Relaxed crystal structures

Ba2Nb7O8Cl2 (I4/mmm), relaxed in r2SCAN:
{"group": "I4/mmm", "cell": {"a": 4.261, "c": 32.375}, "sites": [["Nb", "2a", 0, 0, 0], ["O", "4c", 0, 0.5, 0], ["Nb", "8g", 0, 0.5, 0.0653], ["O", "4e", 0, 0, 0.4373], ["Nb", "4e", 0, 0, 0.1232], ["O", "8g", 0, 0.5, 0.1313], ["Cl", "4e", 0, 0, 0.2146], ["Ba", "4e", 0, 0, 0.3187]]}

Ba2Nb7O8F2 (I4/mmm), relaxed in r2SCAN:
{"group": "I4/mmm", "cell": {"a": 4.24, "c": 29.996}, "sites": [["Nb", "2a", 0, 0, 0], ["O", "4c", 0, 0.5, 0], ["Nb", "8g", 0, 0.5, 0.0705], ["O", "4e", 0, 0, 0.4324], ["Nb", "4e", 0, 0, 0.1331], ["O", "8g", 0, 0.5, 0.1423], ["F", "4e", 0, 0, 0.2154], ["Ba", "4e", 0, 0, 0.3056]]}

Ba2Nb7H2O8 (I4/mmm), relaxed in r2SCAN:
{"group": "I4/mmm", "cell": {"a": 4.246, "c": 30.059}, "sites": [["Nb", "2a", 0, 0, 0], ["O", "4c", 0, 0.5, 0], ["Nb", "8g", 0, 0.5, 0.0705], ["O", "4e", 0, 0, 0.4316], ["Nb", "4e", 0, 0, 0.1349], ["O", "8g", 0, 0.5, 0.1408], ["H", "4e", 0, 0, 0.2056], ["Ba", "4e", 0, 0, 0.3061]]}

Ba2Nb7O8Se2 (I4/mmm), relaxed in r2SCAN:
{"group": "I4/mmm", "cell": {"a": 4.262, "c": 32.979}, "sites": [["Nb", "2a", 0, 0, 0], ["O", "4c", 0, 0.5, 0], ["Nb", "8g", 0, 0.5, 0.0645], ["O", "4e", 0, 0, 0.4378], ["Nb", "4e", 0, 0, 0.1243], ["O", "8g", 0, 0.5, 0.1268], ["Se", "4e", 0, 0, 0.2079], ["Ba", "4e", 0, 0, 0.3112]]}

Ba2Nb7O8S2 (I4/mmm), relaxed in r2SCAN:
{"group": "I4/mmm", "cell": {"a": 4.244, "c": 32.407}, "sites": [["Nb", "2a", 0, 0, 0], ["O", "4c", 0, 0.5, 0], ["Nb", "8g", 0, 0.5, 0.0657], ["O", "4e", 0, 0, 0.4367], ["Nb", "4e", 0, 0, 0.1267], ["O", "8g", 0, 0.5, 0.1292], ["S", "4e", 0, 0, 0.2071], ["Ba", "4e", 0, 0, 0.3067]]}

Ba2Ta4Nb3O8S2 (I4/mmm), relaxed in r2SCAN:
{"group": "I4/mmm", "cell": {"a": 4.25, "c": 32.288}, "sites": [["Nb", "2a", 0, 0, 0], ["O", "4c", 0, 0.5, 0], ["Ta", "8g", 0, 0.5, 0.0654], ["O", "4e", 0, 0, 0.4373], ["Nb", "4e", 0, 0, 0.126], ["O", "8g", 0, 0.5, 0.1286], ["S", "4e", 0, 0, 0.2069], ["Ba", "4e", 0, 0, 0.3067]]}

Ba2Ta7O8S2 (I4/mmm), relaxed in r2SCAN:
{"group": "I4/mmm", "cell": {"a": 4.232, "c": 32.336}, "sites": [["Ta", "2a", 0, 0, 0], ["O", "4c", 0, 0.5, 0], ["Ta", "8g", 0, 0.5, 0.0656], ["O", "4e", 0, 0, 0.4372], ["Ta", "4e", 0, 0, 0.1261], ["O", "8g", 0, 0.5, 0.1296], ["S", "4e", 0, 0, 0.2066], ["Ba", "4e", 0, 0, 0.3065]]}

Ba2Ta7O9S (P4/nmm), relaxed in r2SCAN:
{"group": "P4/nmm", "origin": 2, "cell": {"a": 4.211, "c": 31.113}, "sites": [["Ta", "2c", 0.25, 0.25, 0.2393], ["O", "4f", 0.75, 0.25, 0.2394], ["Ta", "4f", 0.75, 0.25, 0.1713], ["O", "2c", 0.25, 0.25, 0.8262], ["Ta", "2c", 0.25, 0.25, 0.1076], ["O", "4f", 0.75, 0.25, 0.1038], ["O", "2c", 0.25, 0.25, 0.0401], ["Ba", "2c", 0.25, 0.25, 0.9565], ["Ta", "4f", 0.75, 0.25, 0.3078], ["O", "2c", 0.25, 0.25, 0.6951], ["Ta", "2c", 0.25, 0.25, 0.3709], ["O", "4f", 0.75, 0.25, 0.3745], ["S", "2c", 0.25, 0.25, 0.4548], ["Ba", "2c", 0.25, 0.25, 0.5589]]}

Ba2Ta7O8NS (P4/nmm), relaxed in r2SCAN:
{"group": "P4/nmm", "origin": 2, "cell": {"a": 4.203, "c": 31.224}, "sites": [["Ta", "2c", 0.25, 0.25, 0.2401], ["O", "4f", 0.75, 0.25, 0.2409], ["Ta", "4f", 0.75, 0.25, 0.1714], ["N", "2c", 0.25, 0.25, 0.826], ["Ta", "2c", 0.25, 0.25, 0.107], ["O", "4f", 0.75, 0.25, 0.1033], ["O", "2c", 0.25, 0.25, 0.0402], ["Ba", "2c", 0.25, 0.25, 0.9562], ["Ta", "4f", 0.75, 0.25, 0.308], ["O", "2c", 0.25, 0.25, 0.6938], ["Ta", "2c", 0.25, 0.25, 0.3714], ["O", "4f", 0.75, 0.25, 0.3749], ["S", "2c", 0.25, 0.25, 0.455], ["Ba", "2c", 0.25, 0.25, 0.5588]]}

Ba2Ta7O9S (P4mm), relaxed in r2SCAN:
{"group": "P4mm", "cell": {"a": 4.214, "c": 31.224}, "sites": [["Ba", "1b", 0.5, 0.5, 0], ["O", "1a", 0, 0, 0], ["Ta", "1a", 0, 0, 0.0671], ["O", "2c", 0.5, 0, 0.0629], ["Ta", "2c", 0.5, 0, 0.13], ["O", "1b", 0.5, 0.5, 0.1328], ["Ta", "1a", 0, 0, 0.198], ["O", "2c", 0.5, 0, 0.198], ["Ta", "2c", 0.5, 0, 0.2661], ["O", "1b", 0.5, 0.5, 0.2632], ["Ta", "1a", 0, 0, 0.3288], ["O", "2c", 0.5, 0, 0.3326], ["S", "1a", 0, 0, 0.4126], ["Ba", "1b", 0.5, 0.5, 0.3987], ["Ba", "1a", 0, 0, 0.5135], ["S", "1b", 0.5, 0.5, 0.5075], ["O", "1a", 0, 0, 0.6038], ["Ba", "1b", 0.5, 0.5, 0.6076], ["Ta", "1a", 0, 0, 0.6703], ["O", "2c", 0.5, 0, 0.667], ["Ta", "2c", 0.5, 0, 0.7342], ["O", "1b", 0.5, 0.5, 0.7367], ["Ta", "1a", 0, 0, 0.8019], ["O", "2c", 0.5, 0, 0.802], ["Ta", "2c", 0.5, 0, 0.87], ["O", "1b", 0.5, 0.5, 0.8672], ["Ta", "1a", 0, 0, 0.9329], ["O", "2c", 0.5, 0, 0.9371]]}

Ba2Ta7O9S (I4mm), relaxed in r2SCAN:
{"group": "I4mm", "cell": {"a": 4.214, "c": 94.055}, "sites": [["Ba", "2a", 0, 0, 0.5], ["O", "2a", 0, 0, 0.0001], ["Ta", "2a", 0, 0, 0.0223], ["O", "4b", 0, 0.5, 0.0209], ["Ta", "4b", 0, 0.5, 0.0432], ["O", "2a", 0, 0, 0.5442], ["Ta", "2a", 0, 0, 0.0658], ["O", "4b", 0, 0.5, 0.0658], ["Ta", "4b", 0, 0.5, 0.0884], ["O", "2a", 0, 0, 0.5874], ["Ta", "2a", 0, 0, 0.1091], ["O", "4b", 0, 0.5, 0.1105], ["S", "2a", 0, 0, 0.137], ["Ba", "2a", 0, 0, 0.6324], ["Ba", "2a", 0, 0, 0.1702], ["S", "2a", 0, 0, 0.6714], ["S", "2a", 0, 0, 0.2053], ["Ba", "2a", 0, 0, 0.7059], ["O", "2a", 0, 0, 0.7369], ["Ba", "2a", 0, 0, 0.2381], ["Ta", "2a", 0, 0, 0.7589], ["O", "4b", 0, 0.5, 0.2579], ["Ta", "4b", 0, 0.5, 0.2802], ["O", "2a", 0, 0, 0.281], ["Ta", "2a", 0, 0, 0.8027], ["O", "4b", 0, 0.5, 0.3028], ["Ta", "4b", 0, 0.5, 0.3254], ["O", "2a", 0, 0, 0.3244], ["Ta", "2a", 0, 0, 0.8462], ["O", "4b", 0, 0.5, 0.3476], ["O", "2a", 0, 0, 0.8685], ["Ba", "2a", 0, 0, 0.3685], ["Ta", "2a", 0, 0, 0.8908], ["O", "4b", 0, 0.5, 0.3894], ["Ta", "4b", 0, 0.5, 0.4117], ["O", "2a", 0, 0, 0.4126], ["Ta", "2a", 0, 0, 0.9343], ["O", "4b", 0, 0.5, 0.4343], ["Ta", "4b", 0, 0.5, 0.4569], ["O", "2a", 0, 0, 0.4559], ["Ta", "2a", 0, 0, 0.9777], ["O", "4b", 0, 0.5, 0.4791]]}
